Relaxed structures: Fm-3m MgO(100) on F-43m CdTe(110)

10 cells of MgO(100) on 3 of CdTe(110), with [01-3] along [001]; the film is strained by +4.6% and −1.4% in the plane and −0.6% along its normal. The learned potential PET-MAD placed the film on the substrate, for up to three pairs of terminations. DFT then relaxed up to 6 Å on each side of the interface, with the rest of the substrate held and the rest of the film rigid, and the same atoms of each slab alone.

The interface (30 Cd, 90 Mg, 90 O and 30 Te atoms), relaxed in r2SCAN+rVV10:
240
Lattice="0 6.5269 0 -13.8457 0 0 0 0 56" pbc="T T F"
Te -9.233 5.041 7.546
Te -4.618 5.041 7.546
Te -0.002 5.041 7.546
Cd -11.542 3.733 8.352
Cd -6.927 3.733 8.352
Cd -2.311 3.733 8.352
Cd -9.231 6.459 9.966
Cd -4.616 6.459 9.966
Cd -0.001 6.459 9.966
Te -11.541 1.579 10.094
Te -6.926 1.579 10.094
Te -2.31 1.579 10.094
Cd -11.538 3.264 12.356
Cd -6.923 3.264 12.356
Cd -2.308 3.264 12.356
Te -9.23 4.895 12.356
Te -4.615 4.895 12.356
Te 0 4.895 12.356
Cd -9.23 0 14.664
Cd -4.615 0 14.664
Cd 0 0 14.664
Te -11.538 1.632 14.664
Te -6.923 1.632 14.664
Te -2.308 1.632 14.664
Cd -11.538 3.264 16.971
Cd -6.923 3.264 16.971
Cd -2.308 3.264 16.971
Te -9.23 4.895 16.971
Te -4.615 4.895 16.971
Te 0 4.895 16.971
Cd -9.23 0 19.279
Cd -4.615 0 19.279
Cd 0 0 19.279
Te -11.538 1.632 19.279
Te -6.923 1.632 19.279
Te -2.308 1.632 19.279
Cd -11.538 3.264 21.587
Cd -6.923 3.264 21.587
Cd -2.308 3.264 21.587
Te -9.23 4.895 21.587
Te -4.615 4.895 21.587
Te 0 4.895 21.587
Cd -9.23 0 23.894
Cd -4.615 0 23.894
Cd 0 0 23.894
Te -11.538 1.632 23.894
Te -6.923 1.632 23.894
Te -2.308 1.632 23.894
Cd -6.925 3.202 26.246
Cd -2.322 3.238 26.24
Te -13.837 4.844 26.155
Te -9.234 4.857 26.172
Te -4.632 4.881 26.191
Cd -11.535 3.188 26.28
Cd -0.012 0.425 27.947
Cd -9.207 0.434 27.974
Cd -4.629 0.457 28.014
Te -2.297 1.794 28.64
Te -11.541 1.753 28.678
Te -6.935 1.842 28.681
O -10.945 0.599 31.823
O -4.049 0.604 31.781
Mg -1.953 1.27 31.824
O -13.726 1.913 31.804
Mg -11.647 2.57 31.815
O -9.563 3.221 31.806
O -2.658 3.231 31.831
Mg -7.496 3.868 31.841
Mg -0.573 3.871 31.84
O -12.341 4.532 31.797
O -5.422 4.526 31.792
Mg -3.34 5.176 31.848
O -8.191 5.833 31.783
O -1.26 5.83 31.782
Mg -8.881 1.266 31.864
O -6.801 1.911 31.859
Mg -4.726 2.571 31.853
Mg -10.267 5.172 31.853
Mg -13.027 6.485 31.857
Mg -6.117 6.483 31.857
Mg -10.957 0.611 33.911
Mg -4.033 0.611 33.907
O -8.881 1.259 33.921
O -1.96 1.259 33.904
Mg -13.724 1.917 33.902
Mg -6.802 1.916 33.921
O -11.649 2.569 33.906
O -4.724 2.568 33.917
Mg -9.574 3.219 33.909
Mg -2.648 3.221 33.908
O -7.496 3.879 33.914
O -0.57 3.876 33.91
Mg -12.342 4.522 33.905
Mg -5.42 4.525 33.91
O -10.262 5.176 33.916
O -3.343 5.185 33.911
Mg -8.189 5.829 33.911
Mg -1.264 5.833 33.903
O -13.035 6.483 33.913
O -6.111 6.478 33.917
O -10.958 0.609 35.992
O -4.033 0.61 35.992
Mg -8.881 1.262 35.997
Mg -1.956 1.262 35.992
O -13.727 1.915 35.989
O -6.803 1.915 35.995
Mg -11.65 2.568 35.992
Mg -4.724 2.568 35.996
O -9.573 3.22 35.993
O -2.647 3.221 35.991
Mg -7.496 3.874 35.996
Mg -0.572 3.874 35.993
O -12.341 4.525 35.991
O -5.417 4.525 35.993
Mg -10.265 5.178 35.995
Mg -3.341 5.18 35.994
O -8.188 5.831 35.994
O -1.265 5.832 35.99
Mg -13.034 6.484 35.994
Mg -6.11 6.482 35.996
Mg -10.957 0.61 38.075
Mg -4.034 0.61 38.075
O -8.88 1.262 38.075
O -1.957 1.262 38.075
Mg -13.726 1.915 38.075
Mg -6.803 1.915 38.075
O -11.649 2.568 38.075
O -4.726 2.568 38.075
Mg -9.572 3.22 38.075
Mg -2.649 3.22 38.075
O -7.495 3.873 38.075
O -0.572 3.873 38.075
Mg -12.341 4.526 38.075
Mg -5.418 4.526 38.075
O -10.264 5.178 38.075
O -3.341 5.178 38.075
Mg -8.188 5.831 38.075
Mg -1.265 5.831 38.075
O -13.033 6.484 38.075
O -6.111 6.484 38.075
O -10.957 0.61 40.155
O -4.034 0.61 40.155
Mg -8.88 1.262 40.155
Mg -1.957 1.262 40.155
O -13.726 1.915 40.155
O -6.803 1.915 40.155
Mg -11.649 2.568 40.155
Mg -4.726 2.568 40.155
O -9.572 3.22 40.155
O -2.649 3.22 40.155
Mg -7.495 3.873 40.155
Mg -0.572 3.873 40.155
O -12.341 4.526 40.155
O -5.418 4.526 40.155
Mg -10.264 5.178 40.155
Mg -3.341 5.178 40.155
O -8.188 5.831 40.155
O -1.265 5.831 40.155
Mg -13.033 6.484 40.155
Mg -6.111 6.484 40.155
Mg -10.957 0.61 42.234
Mg -4.034 0.61 42.234
O -8.88 1.262 42.234
O -1.957 1.262 42.234
Mg -13.726 1.915 42.234
Mg -6.803 1.915 42.234
O -11.649 2.568 42.234
O -4.726 2.568 42.234
Mg -9.572 3.22 42.234
Mg -2.649 3.22 42.234
O -7.495 3.873 42.234
O -0.572 3.873 42.234
Mg -12.341 4.526 42.234
Mg -5.418 4.526 42.234
O -10.264 5.178 42.234
O -3.341 5.178 42.234
Mg -8.188 5.831 42.234
Mg -1.265 5.831 42.234
O -13.033 6.484 42.234
O -6.111 6.484 42.234
O -10.958 0.609 44.3
O -4.035 0.609 44.3
Mg -8.883 1.261 44.315
Mg -1.96 1.261 44.315
O -13.727 1.915 44.3
O -6.804 1.915 44.3
Mg -11.652 2.567 44.315
Mg -4.729 2.567 44.315
O -9.573 3.22 44.3
O -2.651 3.22 44.3
Mg -7.498 3.872 44.315
Mg -0.575 3.872 44.315
O -12.343 4.526 44.3
O -5.42 4.526 44.3
Mg -10.267 5.178 44.315
Mg -3.344 5.178 44.315
O -8.189 5.831 44.3
O -1.266 5.831 44.3
Mg -13.036 6.483 44.315
Mg -6.113 6.483 44.315
Mg -10.954 0.611 46.395
Mg -4.031 0.611 46.395
O -8.883 1.262 46.376
O -1.96 1.262 46.376
Mg -13.723 1.917 46.395
Mg -6.8 1.917 46.395
O -11.652 2.568 46.376
O -4.729 2.568 46.376
Mg -9.569 3.222 46.395
Mg -2.646 3.222 46.395
O -7.498 3.873 46.376
O -0.575 3.873 46.376
Mg -12.338 4.527 46.395
Mg -5.416 4.527 46.395
O -10.267 5.178 46.376
O -3.344 5.178 46.376
Mg -8.185 5.833 46.395
Mg -1.262 5.833 46.395
O -13.036 6.484 46.376
O -6.113 6.484 46.376
O -10.957 0.61 48.485
O -4.034 0.61 48.485
Mg -8.879 1.263 48.465
Mg -1.956 1.263 48.465
O -13.726 1.916 48.485
O -6.803 1.916 48.485
Mg -11.648 2.568 48.465
Mg -4.725 2.568 48.465
O -9.572 3.221 48.485
O -2.65 3.221 48.485
Mg -7.494 3.874 48.465
Mg -0.571 3.874 48.465
O -12.341 4.526 48.485
O -5.419 4.526 48.485
Mg -10.263 5.179 48.465
Mg -3.34 5.179 48.465
O -8.188 5.832 48.485
O -1.265 5.832 48.485
Mg -13.032 6.485 48.465
Mg -6.109 6.485 48.465

The strained slab of Fm-3m MgO(100) alone (90 Mg and 90 O atoms), relaxed in r2SCAN+rVV10:
180
Lattice="0 6.5269 0 -13.8457 0 0 0 0 30.24" pbc="T T F"
O -10.955 0.612 6.77
O -4.032 0.612 6.771
Mg -8.878 1.264 6.813
Mg -1.955 1.264 6.813
O -13.724 1.917 6.771
O -6.802 1.917 6.771
Mg -11.648 2.57 6.813
Mg -4.725 2.57 6.813
O -9.571 3.222 6.77
O -2.648 3.222 6.771
Mg -7.494 3.875 6.813
Mg -0.571 3.875 6.813
O -12.34 4.528 6.771
O -5.417 4.528 6.771
Mg -10.263 5.18 6.813
Mg -3.34 5.18 6.813
O -8.186 5.833 6.771
O -1.263 5.833 6.771
Mg -13.032 6.486 6.813
Mg -6.109 6.486 6.813
Mg -10.955 0.611 8.872
Mg -4.032 0.612 8.872
O -8.878 1.264 8.88
O -1.956 1.264 8.88
Mg -13.724 1.917 8.872
Mg -6.801 1.917 8.872
O -11.648 2.57 8.88
O -4.725 2.57 8.88
Mg -9.571 3.222 8.872
Mg -2.648 3.222 8.872
O -7.494 3.875 8.88
O -0.571 3.875 8.88
Mg -12.34 4.528 8.872
Mg -5.417 4.528 8.872
O -10.263 5.18 8.88
O -3.34 5.18 8.88
Mg -8.186 5.833 8.872
Mg -1.263 5.833 8.872
O -13.032 6.486 8.88
O -6.109 6.486 8.88
O -10.955 0.611 10.959
O -4.032 0.611 10.959
Mg -8.878 1.264 10.96
Mg -1.955 1.264 10.96
O -13.724 1.917 10.959
O -6.802 1.917 10.959
Mg -11.647 2.57 10.96
Mg -4.725 2.57 10.96
O -9.571 3.222 10.959
O -2.648 3.222 10.959
Mg -7.494 3.875 10.96
Mg -0.571 3.875 10.96
O -12.34 4.527 10.959
O -5.417 4.527 10.959
Mg -10.263 5.18 10.96
Mg -3.34 5.18 10.96
O -8.186 5.833 10.959
O -1.263 5.833 10.959
Mg -13.032 6.486 10.96
Mg -6.109 6.486 10.96
Mg -10.955 0.611 13.041
Mg -4.032 0.611 13.041
O -8.878 1.264 13.041
O -1.955 1.264 13.041
Mg -13.724 1.917 13.041
Mg -6.801 1.917 13.041
O -11.648 2.569 13.041
O -4.725 2.569 13.041
Mg -9.571 3.222 13.041
Mg -2.648 3.222 13.041
O -7.494 3.875 13.041
O -0.571 3.875 13.041
Mg -12.34 4.527 13.041
Mg -5.417 4.527 13.041
O -10.263 5.18 13.041
O -3.34 5.18 13.041
Mg -8.186 5.833 13.041
Mg -1.263 5.833 13.041
O -13.032 6.486 13.041
O -6.109 6.486 13.041
O -10.955 0.611 15.12
O -4.032 0.611 15.12
Mg -8.878 1.264 15.12
Mg -1.955 1.264 15.12
O -13.724 1.917 15.12
O -6.801 1.917 15.12
Mg -11.648 2.569 15.12
Mg -4.725 2.569 15.12
O -9.571 3.222 15.12
O -2.648 3.222 15.12
Mg -7.494 3.875 15.12
Mg -0.571 3.875 15.12
O -12.34 4.527 15.12
O -5.417 4.527 15.12
Mg -10.263 5.18 15.12
Mg -3.34 5.18 15.12
O -8.186 5.833 15.12
O -1.263 5.833 15.12
Mg -13.032 6.486 15.12
Mg -6.109 6.486 15.12
Mg -10.955 0.611 17.199
Mg -4.032 0.611 17.199
O -8.878 1.264 17.199
O -1.955 1.264 17.199
Mg -13.724 1.917 17.199
Mg -6.801 1.917 17.199
O -11.648 2.569 17.199
O -4.725 2.569 17.199
Mg -9.571 3.222 17.199
Mg -2.648 3.222 17.199
O -7.494 3.875 17.199
O -0.571 3.875 17.199
Mg -12.34 4.527 17.199
Mg -5.417 4.527 17.199
O -10.263 5.18 17.199
O -3.34 5.18 17.199
Mg -8.186 5.833 17.199
Mg -1.263 5.833 17.199
O -13.032 6.486 17.199
O -6.109 6.486 17.199
O -10.957 0.611 19.266
O -4.034 0.611 19.266
Mg -8.881 1.263 19.281
Mg -1.958 1.263 19.281
O -13.726 1.916 19.266
O -6.803 1.916 19.266
Mg -11.65 2.568 19.281
Mg -4.728 2.568 19.281
O -9.572 3.222 19.266
O -2.649 3.222 19.266
Mg -7.497 3.874 19.281
Mg -0.574 3.874 19.281
O -12.341 4.527 19.266
O -5.418 4.527 19.266
Mg -10.266 5.179 19.281
Mg -3.343 5.179 19.281
O -8.188 5.832 19.266
O -1.265 5.832 19.266
Mg -13.035 6.485 19.281
Mg -6.112 6.485 19.281
O -8.881 1.264 21.342
O -1.958 1.264 21.342
O -11.65 2.569 21.342
O -4.727 2.569 21.342
O -7.496 3.875 21.342
O -0.574 3.875 21.342
O -10.266 5.18 21.342
O -3.343 5.18 21.342
O -13.035 6.485 21.342
O -6.112 6.485 21.342
Mg -10.952 0.613 21.36
Mg -4.03 0.613 21.36
Mg -13.722 1.918 21.36
Mg -6.799 1.918 21.36
Mg -9.568 3.224 21.36
Mg -2.645 3.224 21.36
Mg -12.337 4.529 21.36
Mg -5.414 4.529 21.36
Mg -8.183 5.834 21.36
Mg -1.26 5.834 21.36
Mg -8.877 1.265 23.431
Mg -1.954 1.265 23.431
Mg -11.646 2.57 23.431
Mg -4.723 2.57 23.431
Mg -7.493 3.876 23.431
Mg -0.57 3.876 23.431
Mg -10.262 5.181 23.431
Mg -3.339 5.181 23.431
Mg -13.031 6.486 23.431
Mg -6.108 6.486 23.431
O -10.956 0.612 23.451
O -4.033 0.612 23.451
O -13.725 1.917 23.451
O -6.802 1.917 23.451
O -9.571 3.223 23.451
O -2.648 3.223 23.451
O -12.34 4.528 23.451
O -5.417 4.528 23.451
O -8.186 5.833 23.451
O -1.264 5.833 23.451
